Relaxed point defects in BeSi3LiAlAs6 (P21)

Each is one defect in a periodic cell, named by the atoms that it adds and removes. Nearby atoms may have rearranged, and its site needn't be the most stable one. Unless it was free, the lattice is the bulk crystal's, which may come from another functional.

Be in place of one Al atom (Al7As48Be9Li8Si24, charge -1), relaxed in r2SCAN:
96
Lattice="-11.0519 0 0.0022 -5.526 10.7958 0.0011 0.0033 0 -16.6544" pbc="T T T"
As -8.394 4.069 -16.642
As -2.855 4.061 -16.628
As -13.702 9.484 -16.631
As -11.035 6.731 -16.533
As -5.507 6.743 -16.545
Si -9.682 10.775 -15.354
Si -9.67 0.009 -15.322
Si -12.428 2.713 -15.329
Si -6.98 2.684 -15.324
Be -9.671 5.39 -15.277
Be -4.128 5.415 -15.303
Be -12.405 8.092 -15.294
Be -6.878 8.09 -15.292
As -2.747 1.303 -14.005
As -10.959 4.028 -13.951
As -5.524 4.105 -14.034
As -13.817 6.737 -14.034
As -8.303 6.744 -14.038
As -11.043 9.414 -14.022
As -5.514 9.405 -14.025
As -8.391 1.408 -13.927
Si -12.413 5.393 -12.669
Be -9.649 2.719 -12.563
Si -6.956 5.388 -12.635
Si -9.692 8.092 -12.634
Si -4.171 8.079 -12.634
Li -12.447 10.794 -12.614
Al -4.119 2.703 -12.54
Li -6.842 10.787 -12.541
As -8.27 4.005 -11.279
As -11.052 6.713 -11.289
As -5.548 6.697 -11.294
As -10.976 1.438 -11.185
As -2.645 4.11 -11.173
As -13.89 9.434 -11.206
As -8.355 9.442 -11.204
As -5.561 1.325 -11.094
Si -9.687 0.025 -9.827
Si -12.374 2.702 -9.789
Si -6.943 2.73 -9.79
Li -9.645 5.378 -9.807
Li -4.151 5.413 -9.774
Al -12.444 8.07 -9.768
Al -6.917 8.066 -9.762
Si -9.666 10.783 -9.782
As -2.713 1.311 -8.46
As -8.264 1.3 -8.445
As -5.598 4.069 -8.354
As -5.474 9.502 -8.365
As -11.099 4.08 -8.33
As -10.999 9.482 -8.338
As -13.836 6.713 -8.231
As -8.315 6.702 -8.237
Li -6.898 0.022 -6.887
Li -1.371 0.017 -6.888
Al -9.655 2.664 -6.918
Al -4.129 2.665 -6.939
Si -12.434 5.378 -6.891
Si -6.907 5.375 -6.897
Si -15.209 8.133 -6.94
Si -9.682 8.112 -6.927
As -11.025 6.728 -5.572
As -5.495 6.736 -5.592
As -8.212 4.036 -5.462
As -2.699 4.04 -5.47
As -13.926 9.504 -5.484
As -8.398 9.497 -5.485
As -11.044 1.323 -5.358
As -5.509 1.321 -5.367
Li -9.695 5.358 -4.076
Li -4.171 5.373 -4.079
Al -12.459 8.1 -4.109
Al -6.926 8.098 -4.115
Si -9.656 0.026 -3.997
Si -4.131 0.021 -3.999
Si -12.414 2.699 -4.017
Si -6.871 2.697 -4.018
As -8.272 1.358 -2.615
As -2.754 1.355 -2.611
As -11.07 4.01 -2.62
As -5.53 4.011 -2.618
As -13.817 6.711 -2.627
As -8.285 6.703 -2.64
As -11.062 9.501 -2.61
As -5.535 9.504 -2.613
Be -6.921 0.025 -1.33
Be -1.394 0.026 -1.334
Be -9.702 2.695 -1.335
Be -4.177 2.693 -1.322
Si -12.42 5.372 -1.271
Si -6.892 5.37 -1.276
Si -15.151 8.112 -1.265
Si -9.629 8.09 -1.274
As -11.066 1.337 -0.094
As -5.556 1.344 -0.079
As -8.182 9.466 0.003

Be in place of one Si atom (Al8As48Be9Li8Si23, charge -2), relaxed in r2SCAN:
96
Lattice="-11.0519 0 0.0022 -5.526 10.7958 0.0011 0.0033 0 -16.6544" pbc="T T T"
As -8.394 4.07 -16.646
As -2.87 4.071 -16.647
As -11.035 6.742 -16.552
As -5.508 6.743 -16.55
Si -6.938 2.704 -15.351
Si -1.416 2.709 -15.353
Si -15.204 10.777 -15.353
Si -9.684 10.775 -15.358
Be -9.656 5.425 -15.301
Be -4.132 5.419 -15.3
Be -12.402 8.092 -15.297
Be -6.883 8.094 -15.299
As -8.288 1.312 -13.996
As -2.767 1.318 -14.007
As -11.037 4.106 -14.02
As -5.511 4.107 -14.028
As -13.83 6.759 -14.031
As -8.295 6.753 -14.039
As -11.043 9.41 -14.028
As -5.514 9.408 -14.031
Si -12.456 5.423 -12.639
Si -6.968 5.381 -12.628
Si -9.685 8.098 -12.63
Si -4.174 8.098 -12.613
Li -6.888 10.757 -12.57
Li -6.824 0.002 -12.538
Al -9.611 2.747 -12.485
Al -4.166 2.662 -12.49
As -11.065 6.73 -11.288
As -5.534 6.688 -11.303
As -2.669 4.109 -11.166
As -8.354 9.424 -11.182
As -13.902 9.472 -11.192
As -11.085 1.335 -11.088
As -8.091 4.029 -11.141
As -5.595 1.406 -11.01
Si -4.161 0.034 -9.822
Li -9.641 5.374 -9.834
Al -6.92 8.028 -9.754
Al -12.446 8.107 -9.754
Si -9.656 0.033 -9.724
Si -12.418 2.722 -9.733
Be -6.888 2.717 -9.725
Li -4.191 5.379 -9.714
As -8.23 1.38 -8.498
As -2.732 1.31 -8.431
As -5.648 4.005 -8.349
As -11.084 4.082 -8.324
As -10.989 9.512 -8.34
As -5.484 9.465 -8.35
As -13.833 6.722 -8.235
As -8.309 6.673 -8.219
Al -4.161 2.716 -6.955
Li -1.361 0.018 -6.889
Li -6.947 0.06 -6.918
Al -9.61 2.624 -6.948
Si -6.863 5.333 -6.905
Si -12.426 5.382 -6.9
Si -9.674 8.119 -6.948
Si -4.164 8.117 -6.926
As -11.018 6.737 -5.583
As -5.502 6.73 -5.572
As -8.222 4.041 -5.456
As -2.685 4.039 -5.473
As -13.923 9.504 -5.486
As -8.4 9.503 -5.487
As -11.032 1.328 -5.364
As -5.514 1.327 -5.376
Li -9.699 5.364 -4.081
Li -4.169 5.359 -4.087
Al -12.455 8.101 -4.127
Al -6.925 8.105 -4.126
Si -9.654 0.028 -4.004
Si -4.136 0.032 -4.013
Si -12.402 2.701 -4.032
Si -6.884 2.697 -4.033
As -8.272 1.355 -2.615
As -2.748 1.36 -2.624
As -11.064 4.007 -2.622
As -5.541 4.006 -2.625
As -13.812 6.706 -2.645
As -8.287 6.711 -2.646
As -11.059 9.503 -2.622
As -5.534 9.507 -2.618
Be -6.918 0.023 -1.342
Be -1.392 0.032 -1.344
Be -9.695 2.696 -1.344
Be -4.173 2.696 -1.347
Si -12.419 5.371 -1.285
Si -6.893 5.374 -1.287
Si -15.153 8.101 -1.284
Si -9.626 8.104 -1.285
As -11.066 1.348 -0.098
As -5.542 1.343 -0.104
As -13.705 9.468 0
As -8.177 9.475 -0.004

Be in place of one Si atom (Al8As48Be9Li8Si23, charge -1, atomic moments summing to 0.6 μB), relaxed in r2SCAN:
96
Lattice="-11.0519 0 0.0022 -5.526 10.7958 0.0011 0.0033 0 -16.6544" pbc="T T T"
As -2.874 4.076 -16.65
As -8.396 4.073 -16.649
As -11.037 6.749 -16.551
As -5.505 6.744 -16.552
Si -6.939 2.704 -15.36
Si -1.416 2.711 -15.362
Si -15.209 10.781 -15.36
Si -9.68 10.783 -15.362
Be -9.659 5.428 -15.305
Be -4.133 5.423 -15.298
Be -12.408 8.098 -15.294
Be -6.885 8.092 -15.301
As -8.28 1.304 -14.002
As -2.758 1.319 -14.008
As -11.037 4.107 -14.03
As -5.508 4.103 -14.034
As -13.828 6.76 -14.034
As -8.302 6.757 -14.047
As -11.033 9.406 -14.032
As -5.513 9.402 -14.04
Si -12.454 5.42 -12.64
Si -6.954 5.396 -12.638
Si -9.683 8.097 -12.618
Si -4.177 8.094 -12.614
Li -6.883 10.752 -12.571
Al -9.627 2.732 -12.502
Al -4.153 2.673 -12.496
Li -12.36 10.787 -12.54
As -11.05 6.712 -11.284
As -5.537 6.696 -11.295
As -8.079 4.006 -11.172
As -2.664 4.112 -11.162
As -8.358 9.436 -11.183
As -13.892 9.452 -11.197
As -11.088 1.329 -11.088
As -5.6 1.409 -11.037
Si -4.166 0.049 -9.81
Li -9.625 5.355 -9.822
Si -9.66 0.01 -9.731
Si -12.416 2.72 -9.725
Be -6.891 2.718 -9.703
Li -4.189 5.383 -9.71
Al -6.928 8.038 -9.744
Al -12.44 8.092 -9.747
As -8.247 1.385 -8.517
As -2.734 1.314 -8.424
As -5.645 4.009 -8.351
As -11.071 4.069 -8.324
As -10.995 9.517 -8.346
As -5.481 9.458 -8.345
As -13.826 6.713 -8.233
As -8.313 6.677 -8.223
Li -1.36 0.016 -6.885
Li -6.952 0.072 -6.913
Al -9.613 2.615 -6.917
Al -4.16 2.723 -6.94
Si -6.869 5.334 -6.901
Si -12.416 5.378 -6.893
Si -9.677 8.126 -6.939
Si -4.157 8.112 -6.919
As -11.017 6.743 -5.582
As -5.504 6.728 -5.575
As -8.221 4.04 -5.453
As -2.679 4.043 -5.471
As -13.922 9.51 -5.488
As -8.399 9.507 -5.487
As -11.039 1.32 -5.354
As -5.515 1.331 -5.375
Li -9.701 5.366 -4.08
Li -4.171 5.36 -4.086
Al -12.458 8.104 -4.124
Al -6.929 8.101 -4.126
Si -9.657 0.023 -3.996
Si -4.135 0.036 -4.011
Si -12.402 2.706 -4.024
Si -6.883 2.699 -4.025
As -8.273 1.356 -2.614
As -2.749 1.364 -2.623
As -11.06 4.011 -2.619
As -5.539 4.009 -2.623
As -13.816 6.707 -2.646
As -8.29 6.71 -2.646
As -11.062 9.507 -2.624
As -5.542 9.505 -2.618
Be -6.92 0.024 -1.343
Be -1.399 0.032 -1.344
Be -9.696 2.698 -1.343
Be -4.173 2.7 -1.347
Si -12.421 5.377 -1.286
Si -6.893 5.377 -1.286
Si -15.157 8.105 -1.287
Si -9.629 8.108 -1.288
As -11.069 1.347 -0.106
As -5.541 1.344 -0.11
As -13.704 9.467 0
As -8.177 9.471 -0.003

Al in place of one As atom (Al9As47Be8Li8Si24, charge -2), relaxed in r2SCAN:
96
Lattice="-11.0519 0 0.0022 -5.526 10.7958 0.0011 0.0033 0 -16.6544" pbc="T T T"
As -8.395 4.086 -16.651
As -11.038 6.756 -16.557
As -5.514 6.756 -16.558
Si -6.943 2.707 -15.368
Si -1.393 2.709 -15.37
Si -15.208 10.783 -15.364
Si -9.69 10.787 -15.358
Be -9.662 5.438 -15.312
Be -4.13 5.415 -15.337
Be -12.404 8.099 -15.306
Be -6.892 8.116 -15.33
As -5.509 4.116 -14.062
As -13.828 6.732 -14.074
As -8.308 6.78 -14.07
As -5.53 9.414 -14.057
As -8.283 1.313 -14.005
As -2.734 1.315 -14.022
As -11.024 4.11 -14.022
As -11.05 9.424 -14.023
Si -6.954 5.414 -12.693
Si -4.187 8.064 -12.689
Al -4.075 2.736 -12.56
Si -12.441 5.44 -12.646
Si -9.698 8.102 -12.631
Li -6.907 10.726 -12.555
Al -9.635 2.704 -12.493
Li -12.41 10.763 -12.531
As -5.557 6.699 -11.352
As -11.064 6.741 -11.276
As -13.965 9.404 -11.259
As -8.131 4.096 -11.182
As -2.634 4.132 -11.158
As -8.387 9.412 -11.156
As -11.095 1.311 -11.093
As -5.506 1.393 -11.147
Si -4.183 0.028 -9.793
Li -9.686 5.36 -9.792
Li -4.151 5.471 -9.79
Al -6.948 7.984 -9.752
Al -12.494 8.136 -9.777
Si -15.184 10.74 -9.752
Si -12.388 2.713 -9.727
Si -6.87 2.662 -9.692
Al -8.093 1.096 -8.378
As -2.731 1.299 -8.44
As -5.522 9.414 -8.382
As -11.053 4.018 -8.28
As -5.523 4.098 -8.341
As -11.105 9.595 -8.334
As -8.305 6.631 -8.219
As -13.826 6.728 -8.228
Si -9.685 8.134 -7.005
Li -1.328 0.017 -6.894
Al -9.545 2.53 -6.892
Al -4.119 2.681 -6.93
Si -6.88 5.336 -6.884
Si -12.406 5.377 -6.907
Si -4.192 8.108 -6.946
Li -12.301 10.679 -6.599
As -5.509 6.727 -5.57
As -11.026 6.77 -5.605
As -2.681 4.053 -5.469
As -13.995 9.476 -5.455
As -8.419 9.528 -5.51
As -8.22 4.06 -5.429
As -11.062 1.346 -5.322
As -5.477 1.375 -5.328
Li -9.719 5.4 -4.097
Li -4.174 5.363 -4.085
Al -12.473 8.105 -4.14
Al -6.951 8.122 -4.15
Si -9.69 0.036 -3.984
Si -4.116 0.049 -3.992
Si -12.414 2.715 -3.999
Si -6.883 2.726 -4.012
As -8.296 6.724 -2.652
As -8.272 1.359 -2.616
As -2.745 1.372 -2.587
As -11.057 4.031 -2.619
As -5.532 4.017 -2.605
As -13.813 6.706 -2.643
As -11.073 9.515 -2.634
As -5.556 9.505 -2.609
Be -9.686 2.709 -1.354
Be -6.923 0.027 -1.347
Be -1.391 0.041 -1.333
Be -4.171 2.697 -1.337
Si -12.42 5.38 -1.284
Si -6.894 5.391 -1.293
Si -15.16 8.105 -1.294
Si -9.638 8.117 -1.299
As -5.547 1.347 -0.107
As -11.047 1.356 -0.114
As -2.864 4.065 0.001
As -13.71 9.472 -0.006
As -8.196 9.488 -0.012

Al in place of one As atom (Al9As47Be8Li8Si24, charge -1, atomic moments summing to 0.3 μB), relaxed in r2SCAN:
96
Lattice="-11.0519 0 0.0022 -5.526 10.7958 0.0011 0.0033 0 -16.6544" pbc="T T T"
As -8.393 4.075 -16.651
As -5.509 6.745 -16.551
As -11.036 6.753 -16.555
Si -6.94 2.698 -15.365
Si -1.393 2.705 -15.378
Si -15.206 10.772 -15.368
Si -9.688 10.781 -15.356
Be -9.655 5.427 -15.316
Be -4.122 5.404 -15.336
Be -12.402 8.092 -15.305
Be -6.884 8.104 -15.322
As -5.497 4.101 -14.058
As -13.819 6.716 -14.069
As -8.301 6.766 -14.066
As -8.281 1.301 -14.009
As -2.728 1.309 -14.028
As -11.014 4.095 -14.029
As -11.047 9.416 -14.02
As -5.518 9.404 -14.048
Si -12.427 5.416 -12.655
Si -6.929 5.412 -12.696
Si -4.173 8.049 -12.687
Al -4.058 2.724 -12.559
Si -9.687 8.096 -12.639
Li -6.865 10.757 -12.563
Al -9.629 2.686 -12.503
Li -12.406 10.765 -12.539
As -11.035 6.705 -11.293
As -5.541 6.688 -11.339
As -13.916 9.368 -11.262
As -8.128 4.098 -11.192
As -2.607 4.106 -11.152
As -8.351 9.419 -11.193
As -11.055 1.3 -11.059
As -5.487 1.37 -11.144
Si -4.135 0.01 -9.805
Li -9.688 5.337 -9.783
Li -4.117 5.459 -9.795
Al -6.952 7.988 -9.768
Al -12.453 8.074 -9.786
Si -15.17 10.656 -9.77
Si -12.369 2.701 -9.707
Si -6.827 2.71 -9.743
Al -8.277 1.303 -8.459
As -2.741 1.317 -8.429
As -5.525 9.396 -8.379
As -11.044 9.538 -8.372
As -11.069 4.043 -8.257
As -5.537 4.143 -8.337
As -13.823 6.729 -8.222
As -8.359 6.67 -8.23
Si -9.702 8.146 -6.953
Li -1.328 0.024 -6.913
Al -4.128 2.713 -6.92
Si -12.425 5.389 -6.888
Si -6.924 5.369 -6.885
Si -4.189 8.105 -6.935
Al -9.615 2.607 -6.795
Li -12.353 10.739 -6.719
As -5.523 6.729 -5.575
As -11.036 6.771 -5.583
As -2.686 4.061 -5.451
As -13.986 9.506 -5.478
As -8.41 9.537 -5.512
As -5.506 1.378 -5.352
As -8.225 4.094 -5.393
As -11.092 1.331 -5.305
Li -9.734 5.416 -4.064
Li -4.193 5.366 -4.083
Al -12.486 8.118 -4.128
Al -6.952 8.118 -4.136
Si -9.688 0.038 -3.977
Si -4.134 0.053 -4.007
Si -12.434 2.708 -3.983
Si -6.884 2.73 -4.003
As -13.827 6.71 -2.65
As -8.274 1.363 -2.613
As -2.766 1.362 -2.589
As -11.068 4.022 -2.618
As -5.531 4.013 -2.599
As -8.296 6.724 -2.642
As -11.072 9.518 -2.635
As -5.552 9.5 -2.609
Be -9.693 2.704 -1.351
Be -6.922 0.028 -1.345
Be -1.399 0.031 -1.336
Be -4.177 2.692 -1.331
Si -12.421 5.389 -1.289
Si -6.894 5.386 -1.286
Si -15.163 8.099 -1.285
Si -9.637 8.117 -1.293
As -11.053 1.346 -0.117
As -5.546 1.342 -0.103
As -2.86 4.063 -0.007
As -13.706 9.465 -0.006
As -8.193 9.481 -0.004

Al in place of one Li atom (Al9As48Be8Li7Si24, charge +2), loosely relaxed in r2SCAN:
96
Lattice="-11.0519 0 0.0022 -5.526 10.7958 0.0011 0.0033 0 -16.6544" pbc="T T T"
As -8.402 4.074 -16.648
As -11.032 6.745 -16.555
As -5.515 6.749 -16.553
As -8.193 9.465 -16.644
Si -4.148 0.029 -15.388
Si -6.904 2.736 -15.392
Si -1.409 2.711 -15.388
Si -15.219 10.734 -15.389
Be -9.659 5.427 -15.313
Be -4.128 5.427 -15.337
Be -12.432 8.075 -15.331
Be -6.883 8.096 -15.31
As -13.82 6.739 -14.058
As -8.305 1.345 -14.018
As -2.741 1.314 -14.017
As -11.041 4.112 -14.045
As -5.508 4.132 -14.043
As -8.311 6.763 -14.047
As -11.034 9.39 -14.04
As -5.522 9.416 -14.03
Si -12.455 5.412 -12.656
Si -6.918 5.443 -12.659
Si -4.175 8.073 -12.687
Al -4.091 2.737 -12.584
Si -9.679 8.068 -12.585
Al -12.414 10.763 -12.583
Li -6.881 10.76 -12.579
Al -9.68 2.747 -12.498
As -11.063 6.694 -11.284
As -5.519 6.726 -11.297
As -8.177 4.131 -11.17
As -2.658 4.107 -11.162
As -13.883 9.412 -11.18
As -8.345 9.433 -11.199
As -11.095 1.334 -11.089
As -5.535 1.351 -11.086
Si -9.675 0.03 -9.759
Li -4.156 5.42 -9.771
Si -9.665 10.726 -9.761
Si -12.427 2.718 -9.72
Si -6.933 2.744 -9.715
Li -9.684 5.409 -9.747
Al -12.403 8.025 -9.703
Al -6.909 8.06 -9.739
As -2.772 1.309 -8.451
As -8.261 1.313 -8.416
As -5.448 9.475 -8.355
As -11.105 4.07 -8.314
As -5.561 4.073 -8.331
As -11.003 9.472 -8.312
As -13.849 6.699 -8.22
As -8.311 6.707 -8.228
Li -6.894 0.021 -6.867
Li -1.37 0.02 -6.91
Al -9.669 2.672 -6.871
Al -4.14 2.66 -6.881
Si -12.436 5.375 -6.875
Si -6.908 5.376 -6.89
Si -15.196 8.122 -6.904
Si -9.664 8.109 -6.896
As -11.022 6.724 -5.57
As -5.493 6.725 -5.584
As -8.206 4.04 -5.457
As -2.692 4.037 -5.454
As -13.924 9.511 -5.477
As -8.384 9.506 -5.483
As -11.058 1.314 -5.356
As -5.518 1.314 -5.351
Li -9.696 5.355 -4.077
Li -4.176 5.361 -4.079
Al -12.454 8.102 -4.117
Al -6.925 8.092 -4.115
Si -9.664 0.027 -3.996
Si -4.12 0.026 -3.997
Si -12.405 2.698 -4.009
Si -6.877 2.695 -4.014
As -13.817 6.706 -2.65
As -8.279 1.359 -2.617
As -2.744 1.357 -2.608
As -11.061 4.012 -2.617
As -5.54 4.011 -2.62
As -8.295 6.703 -2.643
As -11.055 9.503 -2.622
As -5.538 9.5 -2.614
Be -6.923 0.024 -1.362
Be -9.689 2.699 -1.355
Be -4.16 2.706 -1.363
Be -1.393 0.023 -1.336
Si -12.421 5.381 -1.293
Si -6.892 5.379 -1.289
Si -15.16 8.092 -1.296
Si -9.633 8.099 -1.293
As -11.048 1.35 -0.106
As -5.545 1.353 -0.128
As -2.871 4.074 -0.007
As -13.699 9.463 -0.017

Al in place of one Be atom (Al9As48Be7Li8Si24, charge +1), loosely relaxed in r2SCAN:
96
Lattice="-11.0519 0 0.0022 -5.526 10.7958 0.0011 0.0033 0 -16.6544" pbc="T T T"
As -11.046 6.744 -16.555
As -5.43 6.673 -16.626
Si -9.644 0.013 -15.388
Si -4.201 0.012 -15.356
Si -6.937 2.722 -15.376
Si -1.418 2.694 -15.374
Be -9.689 5.399 -15.328
Be -4.099 5.398 -15.295
Be -12.404 8.092 -15.302
Al -6.879 8.118 -15.28
As -8.263 1.329 -14.017
As -2.768 1.305 -14.02
As -11.05 4.093 -14.035
As -5.509 4.113 -14.036
As -8.384 6.674 -13.958
As -13.82 6.75 -14.037
As -11.047 9.405 -14.03
As -5.42 9.515 -13.923
Si -12.453 5.412 -12.647
Si -6.905 5.395 -12.615
Si -15.173 8.077 -12.588
Si -9.734 8.106 -12.591
Li -12.406 10.761 -12.574
Al -9.646 2.7 -12.532
Al -4.123 2.697 -12.53
Li -6.922 10.792 -12.539
As -11.083 6.711 -11.272
As -5.532 6.724 -11.282
As -2.657 4.1 -11.166
As -13.861 9.44 -11.169
As -8.368 9.429 -11.188
As -11.08 1.333 -11.075
As -5.556 1.323 -11.078
As -8.176 4.091 -11.149
Li -9.677 5.419 -9.768
Li -4.152 5.413 -9.765
Si -15.197 10.777 -9.761
Si -9.67 10.777 -9.76
Si -12.414 2.722 -9.722
Si -6.892 2.703 -9.716
Al -12.447 8.063 -9.715
Al -6.924 8.065 -9.735
As -8.267 1.299 -8.416
As -2.736 1.31 -8.428
As -11.097 4.086 -8.319
As -5.57 4.074 -8.321
As -10.995 9.476 -8.321
As -5.48 9.479 -8.331
As -13.845 6.702 -8.214
As -8.31 6.699 -8.222
Li -6.894 0.01 -6.879
Li -1.369 0.022 -6.884
Al -9.66 2.67 -6.898
Al -4.127 2.669 -6.897
Si -12.433 5.38 -6.879
Si -6.906 5.371 -6.882
Si -9.669 8.116 -6.917
Si -4.16 8.116 -6.917
As -11.013 6.728 -5.578
As -5.497 6.724 -5.574
As -8.217 4.038 -5.455
As -2.689 4.047 -5.456
As -13.928 9.503 -5.491
As -8.391 9.507 -5.487
As -11.047 1.321 -5.361
As -5.516 1.314 -5.368
Li -9.7 5.359 -4.079
Li -4.176 5.361 -4.079
Al -12.448 8.105 -4.143
Al -6.924 8.103 -4.13
Si -9.655 0.027 -4.009
Si -4.126 0.027 -4.008
Si -12.402 2.706 -4.026
Si -6.879 2.688 -4.031
As -13.799 6.707 -2.669
As -8.29 6.715 -2.657
As -8.278 1.358 -2.624
As -2.748 1.37 -2.63
As -11.059 4.007 -2.623
As -5.54 3.999 -2.635
As -11.075 9.511 -2.635
As -5.534 9.505 -2.627
Be -6.927 0.029 -1.354
Be -1.377 0.054 -1.377
Be -9.692 2.699 -1.355
Be -4.168 2.698 -1.353
Si -12.418 5.373 -1.297
Si -6.91 5.357 -1.323
Si -15.124 8.113 -1.327
Si -9.666 8.086 -1.321
As -11.06 1.348 -0.112
As -5.556 1.359 -0.121
As -8.263 9.55 -0.085
As -8.401 4.08 0
As -2.863 4.064 -0.003
As -13.695 9.462 -0.006

Si in place of one Li atom (Al8As48Be8Li7Si25, charge +3), loosely relaxed in r2SCAN:
96
Lattice="-11.0519 0 0.0022 -5.526 10.7958 0.0011 0.0033 0 -16.6544" pbc="T T T"
As -8.408 4.065 -16.635
As -5.519 6.75 -16.551
As -8.211 9.462 -16.627
As -11.026 6.753 -16.544
Si -4.154 0.059 -15.392
Si -6.882 2.74 -15.392
Si -1.402 2.713 -15.391
Si -15.214 10.71 -15.39
Be -9.659 5.428 -15.308
Be -4.128 5.428 -15.347
Be -12.457 8.074 -15.336
Be -6.889 8.095 -15.31
As -13.816 6.729 -14.067
As -8.278 1.324 -13.986
As -2.733 1.315 -14.018
As -11.034 4.106 -14.046
As -5.507 4.145 -14.045
As -8.323 6.775 -14.048
As -11.066 9.408 -14.021
As -5.527 9.416 -14.031
Si -12.46 5.399 -12.656
Si -6.913 5.461 -12.66
Si -4.167 8.073 -12.715
Al -4.089 2.741 -12.61
Si -9.689 8.059 -12.557
Si -12.41 10.765 -12.583
Li -6.882 10.757 -12.579
Al -9.68 2.761 -12.471
As -11.069 6.675 -11.275
As -5.501 6.739 -11.297
As -2.671 4.098 -11.161
As -8.171 4.151 -11.167
As -13.85 9.443 -11.206
As -8.342 9.426 -11.202
As -11.102 1.337 -11.095
As -5.556 1.322 -11.116
Si -9.667 0.065 -9.762
Li -4.155 5.42 -9.772
Si -9.674 10.688 -9.764
Si -12.436 2.715 -9.72
Si -6.952 2.75 -9.714
Li -9.685 5.403 -9.732
Al -12.378 8.017 -9.689
Al -6.902 8.057 -9.737
As -2.812 1.313 -8.481
As -8.259 1.322 -8.408
As -5.417 9.471 -8.386
As -11.113 4.063 -8.314
As -5.552 4.065 -8.342
As -11.004 9.467 -8.295
As -13.855 6.705 -8.228
As -8.309 6.708 -8.231
Li -6.895 0.024 -6.857
Li -1.372 0.021 -6.944
Al -9.678 2.678 -6.857
Al -4.147 2.657 -6.871
Si -12.44 5.377 -6.879
Si -6.907 5.371 -6.898
Si -15.19 8.126 -6.9
Si -9.655 8.102 -6.884
As -11.025 6.72 -5.57
As -5.492 6.723 -5.594
As -8.201 4.041 -5.458
As -2.695 4.039 -5.456
As -13.926 9.514 -5.473
As -8.372 9.506 -5.483
As -11.069 1.311 -5.357
As -5.515 1.309 -5.343
Li -9.696 5.353 -4.079
Li -4.179 5.362 -4.079
Al -12.454 8.102 -4.116
Al -6.926 8.082 -4.112
Si -9.672 0.027 -3.994
Si -4.109 0.025 -3.994
Si -12.405 2.703 -4.005
Si -6.877 2.693 -4.013
As -8.284 1.36 -2.619
As -2.738 1.359 -2.601
As -11.057 4.016 -2.61
As -5.542 4.011 -2.618
As -13.817 6.705 -2.649
As -8.299 6.696 -2.635
As -11.052 9.503 -2.624
As -5.545 9.496 -2.611
Be -6.925 0.024 -1.373
Be -9.684 2.7 -1.356
Be -4.152 2.712 -1.37
Be -1.39 0.023 -1.323
Si -12.421 5.387 -1.288
Si -6.892 5.373 -1.283
Si -15.166 8.087 -1.301
Si -9.637 8.099 -1.294
As -11.03 1.354 -0.096
As -5.548 1.36 -0.139
As -2.868 4.074 -0.007
As -13.698 9.459 -0.027

Si in place of one Li atom (Al8As48Be8Li7Si25, charge +2, atomic moments summing to 0.3 μB), loosely relaxed in r2SCAN:
96
Lattice="-11.0519 0 0.0022 -5.526 10.7958 0.0011 0.0033 0 -16.6544" pbc="T T T"
As -8.416 4.056 -16.625
As -8.194 9.457 -16.634
As -5.52 6.747 -16.55
As -11.031 6.755 -16.538
Si -4.153 0.051 -15.407
Si -6.892 2.725 -15.377
Si -1.399 2.712 -15.398
Si -15.234 10.727 -15.399
Be -9.66 5.427 -15.305
Be -4.132 5.425 -15.34
Be -12.459 8.081 -15.332
Be -6.886 8.089 -15.312
As -13.825 6.736 -14.061
As -8.271 1.289 -13.963
As -2.73 1.307 -14.026
As -11.031 4.1 -14.043
As -5.506 4.129 -14.042
As -8.317 6.77 -14.043
As -11.059 9.419 -14.029
As -5.538 9.422 -14.042
Si -12.455 5.4 -12.66
Si -6.909 5.454 -12.661
Si -4.186 8.089 -12.716
Al -4.092 2.728 -12.61
Si -9.704 8.07 -12.564
Li -6.883 10.754 -12.572
Al -9.68 2.755 -12.484
Si -12.335 10.724 -12.535
As -11.069 6.678 -11.277
As -5.503 6.741 -11.299
As -2.674 4.099 -11.168
As -8.182 4.152 -11.172
As -8.358 9.431 -11.197
As -13.858 9.453 -11.209
As -11.107 1.346 -11.095
As -5.536 1.308 -11.105
Si -9.681 0.064 -9.772
Li -4.154 5.424 -9.773
Si -9.673 10.699 -9.753
Si -12.435 2.719 -9.723
Si -6.938 2.758 -9.737
Li -9.685 5.409 -9.735
Al -12.375 8.041 -9.718
Al -6.902 8.064 -9.747
As -2.789 1.313 -8.459
As -8.256 1.327 -8.427
As -5.424 9.474 -8.377
As -11.112 4.067 -8.317
As -5.552 4.069 -8.337
As -11.002 9.464 -8.293
As -13.844 6.715 -8.235
As -8.303 6.71 -8.23
Li -6.9 0.028 -6.87
Li -1.367 0.015 -6.928
Al -9.674 2.676 -6.87
Al -4.143 2.66 -6.875
Si -12.44 5.378 -6.882
Si -6.9 5.373 -6.893
Si -15.19 8.126 -6.905
Si -9.659 8.1 -6.884
As -11.027 6.719 -5.566
As -5.49 6.729 -5.588
As -8.203 4.039 -5.46
As -2.696 4.042 -5.456
As -13.922 9.514 -5.477
As -8.375 9.499 -5.48
As -11.062 1.313 -5.358
As -5.52 1.31 -5.352
Li -9.695 5.352 -4.077
Li -4.178 5.364 -4.075
Al -12.453 8.105 -4.114
Al -6.925 8.083 -4.107
Si -9.67 0.025 -3.996
Si -4.118 0.023 -4
Si -12.403 2.705 -4.007
Si -6.877 2.693 -4.015
As -8.282 1.357 -2.619
As -2.747 1.36 -2.61
As -11.057 4.015 -2.607
As -5.544 4.011 -2.618
As -13.815 6.708 -2.646
As -8.298 6.694 -2.632
As -11.053 9.505 -2.619
As -5.542 9.498 -2.61
Be -6.924 0.024 -1.362
Be -9.686 2.696 -1.354
Be -4.159 2.714 -1.368
Be -1.397 0.022 -1.335
Si -12.421 5.386 -1.284
Si -6.899 5.364 -1.274
Si -15.165 8.092 -1.293
Si -9.635 8.1 -1.288
As -11.044 1.347 -0.117
As -5.55 1.365 -0.133
As -2.875 4.077 -0.006
As -13.703 9.464 -0.017
